Relaxed surfaces of V2TiCu (P4/nmm)

Miller indices refer to the conventional cell with roughly a = 3.0 Å, c = 11.9 Å. A slab's termination, or an adsorbate's site, needn't be the most stable one. Unless it was free, the lattice is the bulk crystal's, which may come from another functional.

A (001) slab (4 Cu, 4 Ti and 8 V atoms), relaxed in r2SCAN with the first 8 atoms held:
16
Lattice="4.3164 0 0 0 4.3755 0 0 0 25.0644" pbc="T T F"
Ti 1.079 0 10.074
Ti 3.237 2.188 10.074
V 3.237 0 11.688
V 1.079 2.188 11.688
V 1.079 0 13.183
V 3.237 2.188 13.183
V 3.237 0 14.606
V 1.079 2.188 14.606
Cu 1.079 0 7.468
Cu 3.237 2.188 7.468
Cu 3.237 0 8.607
Cu 1.079 2.188 8.607
V 1.079 0 16.044
V 3.237 2.188 16.044
Ti 3.237 0 17.529
Ti 1.079 2.188 17.529

A (001) slab (4 Cu, 4 Ti and 8 V atoms), relaxed in r2SCAN:
16
Lattice="4.3164 0 0 0 4.3755 0 0 0 25.2364" pbc="T T F"
Cu 3.237 0 7.309
Cu 1.079 2.188 7.309
Ti 1.079 0 8.783
Ti 3.237 2.188 8.783
V 3.237 0 10.432
V 1.079 2.188 10.432
V 1.079 0 11.901
V 3.237 2.188 11.901
V 3.237 0 13.336
V 1.079 2.188 13.336
V 1.079 0 14.805
V 3.237 2.188 14.805
Ti 3.237 0 16.453
Ti 1.079 2.188 16.453
Cu 1.079 0 17.928
Cu 3.237 2.188 17.928

A (110) slab (12 Cu, 12 Ti and 24 V atoms), relaxed in r2SCAN:
48
Lattice="4.3164 0 0 0 11.8125 0 0 0 25.6388" pbc="T T F"
Ti 3.237 3.829 7.307
Ti 1.079 7.983 7.307
Cu 1.079 5.251 7.428
Cu 3.237 6.562 7.428
V 3.237 0.665 7.545
V 1.079 2.247 7.503
V 3.237 9.565 7.503
V 1.079 11.147 7.545
Ti 1.079 3.844 9.535
Cu 3.237 5.242 9.536
Cu 1.079 6.571 9.536
Ti 3.237 7.969 9.535
V 1.079 0.736 9.579
V 3.237 2.258 9.551
V 1.079 9.555 9.551
V 3.237 11.077 9.579
V 3.237 0.721 11.714
V 1.079 2.192 11.713
Ti 3.237 3.808 11.736
Cu 1.079 5.275 11.723
Cu 3.237 6.537 11.723
Ti 1.079 8.004 11.736
V 3.237 9.62 11.713
V 1.079 11.092 11.714
V 1.079 0.721 13.924
V 3.237 2.193 13.926
Ti 1.079 3.808 13.903
Cu 3.237 5.275 13.916
Cu 1.079 6.537 13.916
Ti 3.237 8.004 13.903
V 1.079 9.62 13.926
V 3.237 11.092 13.924
V 3.237 0.736 16.06
V 1.079 2.258 16.088
Ti 3.237 3.844 16.104
Cu 1.079 5.242 16.103
Cu 3.237 6.571 16.103
Ti 1.079 7.969 16.104
V 3.237 9.555 16.088
V 1.079 11.076 16.06
V 1.079 0.665 18.093
V 3.237 2.247 18.136
V 1.079 9.565 18.136
V 3.237 11.147 18.093
Cu 3.237 5.251 18.212
Cu 1.079 6.562 18.212
Ti 1.079 3.83 18.333
Ti 3.237 7.983 18.333

A (100) slab (16 Cu, 16 Ti and 32 V atoms), relaxed in r2SCAN:
64
Lattice="6.1462 0 0 0 11.8125 0 0 0 25.4549" pbc="T T F"
Cu 2.233 5.255 7.365
Cu 5.306 5.255 7.365
Ti 2.22 8.126 7.42
Ti 5.293 8.126 7.42
V 2.253 2.217 7.468
V 5.327 2.217 7.468
V 2.226 11.115 7.562
V 5.299 11.115 7.562
Ti 0.706 3.854 8.839
Ti 3.779 3.854 8.839
Cu 0.687 6.557 8.803
Cu 3.761 6.557 8.803
V 0.71 0.769 8.936
V 3.783 0.769 8.936
V 0.682 9.556 8.902
V 3.755 9.556 8.902
V 2.249 2.242 10.411
V 5.322 2.242 10.411
Cu 2.224 5.28 10.419
Cu 5.298 5.28 10.419
Ti 2.219 7.979 10.412
Ti 5.292 7.979 10.412
V 2.221 11.052 10.417
V 5.294 11.052 10.417
V 0.683 0.721 11.99
V 3.756 0.721 11.99
Ti 0.697 3.836 11.955
Ti 3.77 3.836 11.955
Cu 0.664 6.545 11.972
Cu 3.737 6.545 11.972
V 0.636 9.583 11.99
V 3.709 9.583 11.99
V 2.228 2.229 13.465
V 5.301 2.229 13.465
Cu 2.2 5.267 13.483
Cu 5.273 5.267 13.483
Ti 2.167 7.976 13.5
Ti 5.24 7.976 13.5
V 2.181 11.091 13.465
V 5.254 11.091 13.465
V 0.643 0.76 15.038
V 3.716 0.76 15.038
Ti 0.645 3.833 15.043
Ti 3.718 3.833 15.043
Cu 0.64 6.533 15.036
Cu 3.713 6.533 15.036
V 0.615 9.571 15.044
V 3.688 9.571 15.044
V 2.154 11.044 16.519
V 5.227 11.044 16.519
V 2.182 2.256 16.553
V 5.256 2.256 16.553
Ti 2.158 7.959 16.616
Ti 5.231 7.959 16.616
Cu 2.177 5.256 16.652
Cu 5.25 5.256 16.652
V 0.639 0.697 17.893
V 3.712 0.697 17.893
Ti 0.644 3.687 18.035
Ti 3.718 3.687 18.035
V 0.611 9.595 17.987
V 3.684 9.595 17.987
Cu 0.631 6.557 18.09
Cu 3.705 6.557 18.09

A (104) slab (20 Cu, 20 Ti and 40 V atoms), relaxed in r2SCAN:
80
Lattice="6.1462 0 0 0.1672 17.0473 0 0 0 23.4026" pbc="T T F"
Cu 0.696 1.719 7.349
Cu 3.769 1.719 7.349
Ti 2.236 3.952 7.49
Ti 5.31 3.952 7.49
Ti 0.844 14.703 7.485
Ti 3.917 14.703 7.485
Cu 2.386 16.837 7.481
Cu 5.459 16.837 7.481
V 0.776 6.136 7.602
V 3.849 6.136 7.602
V 2.347 12.461 7.553
V 5.42 12.461 7.553
V 2.283 8.182 7.734
V 5.356 8.182 7.734
V 0.874 10.229 7.677
V 3.948 10.229 7.677
Ti 2.25 1.73 9.405
Ti 5.323 1.73 9.405
Cu 0.841 16.59 9.421
Cu 3.914 16.59 9.421
V 0.704 3.947 9.582
V 3.777 3.947 9.582
Cu 2.358 14.595 9.575
Cu 5.431 14.595 9.575
V 2.258 6.027 9.66
V 5.331 6.027 9.66
V 0.756 8.135 9.735
V 3.829 8.135 9.735
V 2.297 10.243 9.69
V 5.37 10.243 9.69
Ti 0.805 12.482 9.7
Ti 3.878 12.482 9.7
Ti 2.361 16.483 11.53
Ti 5.434 16.483 11.53
V 0.669 1.648 11.598
V 3.742 1.648 11.598
V 2.233 3.8 11.618
V 5.306 3.8 11.618
Cu 0.8 14.378 11.589
Cu 3.873 14.378 11.589
V 0.715 5.924 11.784
V 3.788 5.924 11.784
V 2.279 8.075 11.805
V 5.352 8.075 11.805
Cu 2.315 12.393 11.813
Cu 5.388 12.393 11.813
Ti 0.754 10.288 11.873
Ti 3.827 10.288 11.873
V 2.192 1.588 13.668
V 5.265 1.588 13.668
V 0.69 3.697 13.742
V 3.763 3.697 13.742
Ti 2.31 14.289 13.703
Ti 5.383 14.289 13.703
V 0.818 16.528 13.713
V 3.891 16.528 13.713
V 2.244 5.777 13.82
V 5.317 5.777 13.82
Cu 0.757 12.175 13.828
Cu 3.83 12.175 13.828
Ti 0.698 7.993 13.998
Ti 3.771 7.993 13.998
Cu 2.274 10.18 13.982
Cu 5.347 10.18 13.982
V 0.665 1.542 15.669
V 3.738 1.542 15.669
V 2.24 16.542 15.726
V 5.314 16.542 15.726
V 2.172 3.587 15.801
V 5.245 3.587 15.801
V 0.768 14.31 15.849
V 3.841 14.31 15.849
Ti 0.711 5.772 15.912
Ti 3.784 5.772 15.912
Cu 0.729 9.934 15.921
Cu 3.802 9.934 15.921
Ti 2.271 12.068 15.918
Ti 5.344 12.068 15.918
Cu 2.252 8.005 16.054
Cu 5.325 8.005 16.054
